Relaxed point defects in LiTaO3 (R3c)

Each is one defect in a periodic cell, named by the atoms that it adds and removes. Nearby atoms may have rearranged, and its site needn't be the most stable one. Unless it was free, the lattice is the bulk crystal's, which may come from another functional.

N in place of one O atom (Li16NO47Ta16, charge +1), loosely relaxed in r2SCAN:
80
Lattice="-5.136 -8.8958 0 -10.272 0 0 -5.136 -2.9653 -9.2003" pbc="T T T"
Li -7.692 -7.402 -9.157
Li -15.366 -2.969 -9.198
Li -10.327 -2.996 -9.155
Ta -12.848 -10.544 -8.501
Ta -17.933 -10.362 -8.51
Ta -15.37 -5.947 -8.479
Ta -10.251 -5.935 -8.492
O -9.321 -10.659 -7.615
O -9.213 -7.244 -7.553
O -6.727 -2.983 -7.619
O -14.467 -10.568 -7.479
O -17.313 -8.858 -7.506
O -14.325 -7.292 -7.532
O -11.901 -6.322 -7.545
O -6.742 -6.155 -7.51
O -14.738 -4.409 -7.518
O -9.665 -4.41 -7.507
O -11.821 -2.81 -7.544
Li -15.391 -8.892 -6.853
Li -9.988 -8.933 -6.943
Li -12.805 -4.45 -6.915
O -11.881 -9.35 -6.841
Li -7.733 -4.504 -6.84
Ta -7.674 -7.39 -6.176
Ta -5.158 -2.958 -6.249
Ta -10.301 -2.941 -6.168
Ta -12.844 -7.38 -6.094
N -11.21 -10.098 -5.712
O -8.727 -8.728 -5.266
O -16.083 -10.319 -5.201
O -13.886 -8.705 -5.182
O -16.329 -7.601 -5.19
O -13.515 -5.868 -5.2
O -8.342 -5.872 -5.226
O -11.35 -4.269 -5.248
O -6.156 -4.26 -5.215
O -8.678 -3.192 -5.189
O -13.87 -3.101 -5.159
O -11.212 -7.455 -5.111
Li -7.749 -10.344 -4.597
Li -7.8 -1.487 -4.555
Li -5.172 -5.901 -4.537
Li -10.253 -5.836 -4.533
Ta -15.422 -8.883 -3.859
Ta -10.288 -8.818 -3.932
Ta -12.849 -4.434 -3.865
Ta -7.678 -4.436 -3.883
O -11.921 -9.125 -2.964
O -4.171 -1.302 -2.989
O -6.812 -9.072 -2.889
O -14.775 -7.371 -2.876
O -9.618 -7.363 -2.907
O -6.699 -5.771 -2.906
O -11.839 -5.71 -2.88
O -9.331 -4.674 -2.898
O -4.227 -4.655 -2.915
O -12.19 -2.893 -2.925
O -7.045 -2.901 -2.938
O -9.29 -1.327 -2.919
Li -12.823 -7.401 -2.266
Li -7.689 -7.388 -2.3
Li -10.244 -2.973 -2.262
Li -5.143 -2.95 -2.28
Ta -5.127 -5.917 -1.57
Ta -7.696 -1.455 -1.606
Ta -2.562 -1.509 -1.626
Ta -10.224 -5.922 -1.548
O -13.464 -8.821 -0.673
O -3.597 -2.802 -0.654
O -8.375 -8.862 -0.587
O -11.249 -7.272 -0.646
O -13.751 -6.112 -0.61
O -10.898 -4.414 -0.593
O -5.792 -4.394 -0.631
O -8.724 -2.784 -0.643
O -11.224 -1.719 -0.617
O -6.083 -1.7 -0.596
O -6.15 -7.198 -0.527
O -8.596 -6.118 -0.516
Li -7.709 -4.347 -0.109

N in place of one O atom (Li16NO47Ta16, charge +3), loosely relaxed in r2SCAN:
80
Lattice="-5.136 -8.8958 0 -10.272 0 0 -5.136 -2.9653 -9.2003" pbc="T T T"
Li -7.766 -7.421 -9.131
Li -10.359 -3.025 -9.121
Ta -13.025 -10.363 -8.692
Ta -17.931 -10.363 -8.507
Ta -15.406 -5.979 -8.475
Ta -10.236 -5.932 -8.499
O -9.343 -10.615 -7.56
O -14.521 -10.568 -7.521
O -17.328 -8.857 -7.493
O -14.344 -7.267 -7.521
O -9.202 -7.241 -7.547
O -11.882 -6.351 -7.53
O -14.707 -4.408 -7.516
O -9.671 -4.412 -7.507
O -11.849 -2.826 -7.545
O -6.74 -6.127 -7.445
O -6.85 -2.702 -7.312
O -11.941 -9.327 -7.16
Li -10.061 -8.875 -7.004
Li -12.684 -4.544 -6.967
Li -15.407 -8.889 -6.823
Li -7.792 -4.479 -6.766
N -11.809 -10.524 -6.305
Ta -4.982 -3.068 -6.3
Ta -7.699 -7.41 -6.174
Ta -10.312 -2.934 -6.176
Ta -12.845 -7.39 -6.091
O -8.822 -8.781 -5.263
O -11.354 -4.292 -5.259
O -16.087 -10.329 -5.199
O -13.885 -8.735 -5.228
O -16.36 -7.628 -5.177
O -13.49 -5.887 -5.194
O -8.335 -5.893 -5.199
O -6.125 -4.164 -5.204
O -8.714 -3.237 -5.184
O -11.204 -7.644 -5.119
O -13.784 -3.085 -5.128
Li -10.255 -5.812 -4.673
Li -7.719 -10.313 -4.577
Li -7.884 -1.517 -4.595
Li -5.169 -5.924 -4.507
Ta -15.413 -8.884 -3.87
Ta -12.827 -4.424 -3.862
Ta -7.685 -4.425 -3.873
Ta -10.153 -8.711 -3.748
O -11.849 -9.143 -2.981
O -6.792 -9.119 -2.889
O -14.773 -7.373 -2.896
O -11.81 -5.771 -2.904
O -6.67 -5.753 -2.938
O -9.341 -4.65 -2.881
O -4.195 -4.667 -2.92
O -12.15 -2.935 -2.864
O -7.049 -2.901 -2.925
O -9.252 -1.312 -2.935
O -4.129 -1.309 -2.942
O -9.472 -7.315 -2.783
Li -7.539 -7.385 -2.402
Li -12.866 -7.438 -2.286
Li -5.133 -2.959 -2.293
Li -10.191 -2.925 -2.33
Ta -5.128 -5.913 -1.572
Ta -10.33 -5.833 -1.577
Ta -7.688 -1.465 -1.608
Ta -2.53 -1.537 -1.596
O -13.436 -8.8 -0.687
O -8.389 -8.872 -0.563
O -11.228 -7.231 -0.618
O -6.201 -7.245 -0.625
O -13.765 -6.126 -0.601
O -10.971 -4.363 -0.575
O -5.788 -4.407 -0.624
O -8.75 -2.751 -0.629
O -3.581 -2.818 -0.639
O -6.085 -1.716 -0.583
O -8.63 -5.984 -0.508
O -11.228 -1.648 -0.533
Li -15.341 -8.841 -0.18
Li -7.682 -4.258 -0.061

N in place of one O atom (Li16NO47Ta16, atomic moments summing to 0.7 μB), loosely relaxed in r2SCAN:
80
Lattice="-5.136 -8.8958 0 -10.272 0 0 -5.136 -2.9653 -9.2003" pbc="T T T"
Li -12.833 -7.404 -9.178
Li -7.699 -7.413 -9.176
Li -10.267 -2.959 -9.159
Li -5.133 -2.969 -9.174
Ta -17.972 -10.372 -8.474
Ta -12.833 -10.383 -8.482
Ta -15.406 -5.949 -8.499
Ta -10.266 -5.923 -8.479
O -14.722 -4.418 -7.566
O -14.482 -10.597 -7.523
O -9.361 -10.581 -7.523
O -12.172 -8.874 -7.503
O -17.329 -8.844 -7.511
O -14.399 -7.268 -7.522
O -9.26 -7.243 -7.514
O -11.916 -6.158 -7.524
O -6.772 -6.131 -7.526
O -9.627 -4.398 -7.519
O -11.844 -2.804 -7.509
O -6.695 -2.835 -7.542
Li -15.409 -8.905 -6.869
Li -10.226 -8.871 -6.916
Li -12.82 -4.465 -6.88
Li -7.713 -4.459 -6.865
Ta -12.849 -7.423 -6.182
Ta -7.7 -7.402 -6.168
Ta -10.276 -2.962 -6.175
Ta -5.122 -3.023 -6.224
O -16.06 -10.33 -5.22
N -10.953 -10.341 -5.194
O -13.853 -8.746 -5.223
O -8.687 -8.701 -5.192
O -16.319 -7.608 -5.213
O -11.194 -7.641 -5.218
O -13.475 -5.897 -5.218
O -8.34 -5.86 -5.225
O -11.273 -4.299 -5.223
O -6.124 -4.304 -5.216
O -13.766 -3.192 -5.22
O -8.634 -3.174 -5.212
Li -10.254 -5.936 -4.561
Li -5.126 -5.933 -4.554
Li -2.589 -1.476 -4.575
Li -7.766 -1.491 -4.536
Ta -15.413 -8.887 -3.88
Ta -10.291 -8.875 -3.856
Ta -12.833 -4.447 -3.881
Ta -7.701 -4.435 -3.874
O -11.919 -9.054 -2.858
O -6.794 -9.107 -2.928
O -14.765 -7.365 -2.915
O -9.602 -7.313 -2.921
O -11.838 -5.767 -2.909
O -6.707 -5.76 -2.904
O -4.213 -4.665 -2.924
O -9.345 -4.635 -2.913
O -12.198 -2.915 -2.926
O -7.047 -2.893 -2.931
O -9.271 -1.312 -2.914
O -4.16 -1.327 -2.923
Li -7.699 -7.414 -2.273
Li -10.269 -2.964 -2.261
Li -5.136 -2.975 -2.268
Li -12.851 -7.397 -2.249
Ta -10.262 -5.938 -1.585
Ta -5.138 -5.926 -1.578
Ta -7.706 -1.469 -1.571
Ta -2.572 -1.48 -1.584
O -13.494 -8.847 -0.603
O -8.355 -8.847 -0.63
O -6.139 -7.261 -0.624
O -11.273 -7.247 -0.607
O -13.765 -6.136 -0.611
O -8.623 -6.136 -0.598
O -10.916 -4.395 -0.629
O -5.779 -4.399 -0.617
O -8.704 -2.817 -0.637
O -3.573 -2.81 -0.627
O -11.199 -1.693 -0.627
O -6.063 -1.689 -0.603

N in place of one O atom (Li16NO47Ta16, charge +2, atomic moments summing to 0.7 μB), loosely relaxed in r2SCAN:
80
Lattice="-5.136 -8.8958 0 -10.272 0 0 -5.136 -2.9653 -9.2003" pbc="T T T"
Li -7.723 -7.403 -9.157
Li -10.36 -3.008 -9.152
Ta -12.875 -10.608 -8.559
Ta -17.932 -10.36 -8.504
Ta -15.385 -5.998 -8.501
Ta -10.254 -5.924 -8.496
O -9.326 -10.646 -7.581
O -9.196 -7.22 -7.564
O -6.701 -2.986 -7.632
O -14.441 -10.557 -7.465
O -17.322 -8.856 -7.497
O -14.328 -7.299 -7.53
O -11.892 -6.344 -7.529
O -6.731 -6.145 -7.486
O -14.683 -4.445 -7.543
O -9.666 -4.402 -7.506
O -11.808 -2.8 -7.542
Li -9.926 -8.888 -7.044
Li -12.74 -4.466 -6.938
Li -15.383 -8.898 -6.846
Li -7.742 -4.494 -6.836
O -11.852 -9.405 -6.746
Ta -5.083 -3.092 -6.321
Ta -7.683 -7.381 -6.174
Ta -10.294 -2.934 -6.162
Ta -12.865 -7.343 -6.066
N -11.2 -10.078 -5.756
O -8.787 -8.733 -5.298
O -16.083 -10.315 -5.196
O -13.886 -8.699 -5.18
O -16.348 -7.602 -5.177
O -8.34 -5.865 -5.214
O -13.547 -5.846 -5.192
O -11.343 -4.272 -5.248
O -6.149 -4.225 -5.22
O -8.664 -3.174 -5.188
O -13.842 -3.113 -5.179
O -11.239 -7.458 -5.08
Li -7.762 -10.34 -4.633
Li -5.19 -5.901 -4.504
Li -10.259 -5.828 -4.549
Li -7.875 -1.47 -4.47
Ta -15.434 -8.873 -3.855
Ta -10.269 -8.787 -3.889
Ta -12.838 -4.434 -3.856
Ta -7.698 -4.423 -3.87
O -11.914 -9.138 -2.971
O -4.16 -1.305 -3
O -6.815 -9.067 -2.877
O -14.783 -7.364 -2.869
O -9.591 -7.349 -2.886
O -6.69 -5.752 -2.916
O -11.833 -5.717 -2.883
O -9.337 -4.664 -2.888
O -4.215 -4.642 -2.904
O -12.168 -2.895 -2.926
O -7.052 -2.891 -2.937
O -9.288 -1.315 -2.917
Li -12.832 -7.404 -2.27
Li -7.667 -7.37 -2.34
Li -10.234 -2.96 -2.28
Li -5.147 -2.946 -2.293
Ta -5.124 -5.903 -1.566
Ta -7.706 -1.46 -1.592
Ta -2.556 -1.537 -1.644
Ta -10.226 -5.926 -1.541
O -13.468 -8.822 -0.66
O -3.602 -2.803 -0.66
O -8.416 -8.886 -0.603
O -11.258 -7.271 -0.644
O -13.759 -6.114 -0.596
O -10.92 -4.418 -0.586
O -5.793 -4.387 -0.627
O -8.731 -2.8 -0.65
O -11.228 -1.725 -0.613
O -6.093 -1.697 -0.584
O -6.164 -7.18 -0.515
O -8.608 -6.124 -0.512
Li -7.701 -4.364 -0.094
Li -15.376 -8.89 -0.049

N in place of one O atom (Li38NO113Ta38, charge -1), loosely relaxed in r2SCAN:
190
Lattice="7.704 10.3785 4.6002 12.84 -1.4826 -4.6002 -5.136 11.8611 -4.6002" pbc="T T T"
Li 7.712 10.37 -9.141
O 8.373 8.927 -7.549
O 6.138 10.519 -7.545
O 8.632 11.646 -7.535
Li 5.156 8.892 -6.866
Li 10.258 8.906 -6.858
Li 7.702 13.319 -6.845
Ta 10.269 5.933 -6.181
Ta 2.567 10.382 -6.181
Ta 10.273 14.83 -6.169
Ta 7.668 10.444 -6.134
O 12.197 3.014 -5.221
O 9.267 4.606 -5.223
O 6.781 5.726 -5.224
O 11.92 5.724 -5.224
O 4.481 7.456 -5.221
O 9.627 7.453 -5.215
O 6.683 9.038 -5.22
O 1.568 9.061 -5.222
O 11.843 9.052 -5.222
O -0.922 10.177 -5.225
O 4.204 10.173 -5.211
O 9.367 10.161 -5.218
O 1.924 11.917 -5.227
N 7.048 11.944 -5.211
O 12.196 11.906 -5.226
O 4.13 13.518 -5.221
O 9.3 13.54 -5.183
O 11.934 14.629 -5.226
O 6.781 14.68 -5.206
O 9.637 16.378 -5.232
O 11.841 17.959 -5.222
Li 10.272 2.968 -4.556
Li 2.568 7.42 -4.559
Li 7.701 7.421 -4.572
Li 12.837 7.415 -4.561
Li 0.002 11.861 -4.562
Li 5.109 11.867 -4.559
Li 10.258 11.863 -4.564
Li 12.847 16.319 -4.56
Li 7.721 16.312 -4.541
Ta 10.28 -0.003 -3.872
Ta 7.707 4.45 -3.877
Ta 12.844 4.45 -3.879
Ta -0.009 8.875 -3.894
Ta 5.149 8.9 -3.886
Ta 10.262 8.918 -3.89
Ta -2.569 13.347 -3.876
Ta 7.653 13.276 -3.917
Ta 12.84 13.345 -3.884
Ta 2.567 13.35 -3.878
Ta 10.267 17.802 -3.879
Ta 15.423 17.808 -3.864
O 8.626 -0.201 -2.923
O 5.788 1.534 -2.921
O 10.913 1.54 -2.925
O 3.573 3.125 -2.923
O 8.704 3.132 -2.923
O 13.844 3.128 -2.917
O 6.054 4.246 -2.924
O 11.19 4.248 -2.929
O 3.219 5.977 -2.914
O 8.349 5.985 -2.925
O 13.487 5.981 -2.923
O 1.003 7.57 -2.921
O 6.136 7.57 -2.918
O 11.277 7.58 -2.925
O -1.653 8.689 -2.923
O 3.485 8.684 -2.925
O 8.62 8.695 -2.921
O 13.76 8.693 -2.923
O 0.638 10.421 -2.928
O 5.768 10.421 -2.899
O 10.924 10.429 -2.912
O 16.053 10.428 -2.92
O -1.563 12.022 -2.926
O 3.565 12.023 -2.919
O 8.716 12.038 -2.887
O 13.846 12.02 -2.926
O 0.918 13.141 -2.926
O 11.2 13.139 -2.916
O 16.325 13.144 -2.915
O 6.039 13.162 -2.87
O -1.92 14.881 -2.922
O 3.216 14.877 -2.925
O 8.336 14.915 -2.923
O 13.485 14.87 -2.922
O 1.002 16.466 -2.928
O 6.12 16.486 -2.907
O 11.271 16.473 -2.925
O 16.414 16.454 -2.925
O 3.482 17.589 -2.928
O 8.624 17.609 -2.923
O 13.757 17.58 -2.926
O 10.926 19.332 -2.925
Li 7.712 1.49 -2.261
Li 0.003 5.932 -2.26
Li 5.139 5.934 -2.259
Li 10.273 5.94 -2.268
Li 15.41 5.936 -2.26
Li 2.566 10.376 -2.269
Li 7.699 10.39 -2.275
Li 12.842 10.383 -2.26
Li 0.001 14.829 -2.263
Li 10.251 14.827 -2.282
Li 15.405 14.829 -2.261
Li 7.7 19.274 -2.259
Li 5.132 14.838 -2.248
Ta 0.003 2.968 -1.578
Ta 5.135 2.968 -1.579
Ta 10.286 2.975 -1.57
Ta 2.572 7.421 -1.583
Ta 7.703 7.418 -1.58
Ta 12.832 7.42 -1.584
Ta 17.98 7.417 -1.577
Ta 0.002 11.853 -1.586
Ta 5.135 11.875 -1.574
Ta 10.266 11.867 -1.578
Ta 15.411 11.866 -1.577
Ta 2.564 16.317 -1.575
Ta 7.724 16.266 -1.608
Ta 12.839 16.315 -1.583
Ta 5.134 20.755 -1.579
O 1.927 0.053 -0.63
O 4.137 1.642 -0.626
O 1.653 2.765 -0.623
O 6.782 2.767 -0.621
O 4.492 4.501 -0.625
O 9.617 4.512 -0.631
O 1.567 6.093 -0.622
O 6.703 6.092 -0.624
O 11.838 6.092 -0.621
O 4.219 7.213 -0.622
O 9.351 7.218 -0.626
O 14.486 7.217 -0.626
O 1.919 8.946 -0.622
O 7.058 8.948 -0.621
O 12.195 8.95 -0.623
O 17.33 8.952 -0.628
O 4.126 10.539 -0.619
O 9.274 10.539 -0.611
O 14.406 10.54 -0.623
O 19.546 10.539 -0.62
O 1.648 11.657 -0.623
O 6.779 11.657 -0.611
O 11.926 11.66 -0.618
O 17.057 11.657 -0.623
O 4.475 13.389 -0.6
O 9.631 13.394 -0.61
O 14.76 13.394 -0.621
O 1.567 14.982 -0.626
O 6.695 14.988 -0.609
O 11.837 14.986 -0.623
O 4.215 16.1 -0.622
O 9.36 16.108 -0.611
O 1.918 17.837 -0.634
O 7.073 17.843 -0.63
O 4.136 19.422 -0.636
O 1.65 20.548 -0.629
Li 2.573 4.454 0.043
Li 7.705 4.454 0.037
Li 5.136 8.903 0.037
Li 10.275 8.9 0.04
Li 15.41 8.903 0.036
Li 2.562 13.347 0.045
Li 7.705 13.348 0.036
Li 12.841 13.349 0.038
Li 5.149 17.787 0.027
Ta 5.136 5.935 0.723
Ta 10.268 5.934 0.72
Ta 2.571 10.381 0.72
Ta 7.706 10.38 0.721
Ta 12.838 10.385 0.72
Ta 5.136 14.829 0.725
Ta 10.274 14.834 0.72
O 3.491 5.735 1.672
O 5.784 7.466 1.674
O 10.917 7.471 1.668
O 3.571 9.055 1.676
O 8.703 9.055 1.679
O 13.842 9.057 1.676
O 6.056 10.177 1.678
O 11.192 10.176 1.676
O 8.351 11.91 1.681
O 6.139 13.502 1.683
O 8.625 14.621 1.679
O 5.786 16.354 1.682
Li 7.703 7.413 2.343
Li 5.136 11.864 2.343
Li 10.275 11.863 2.34
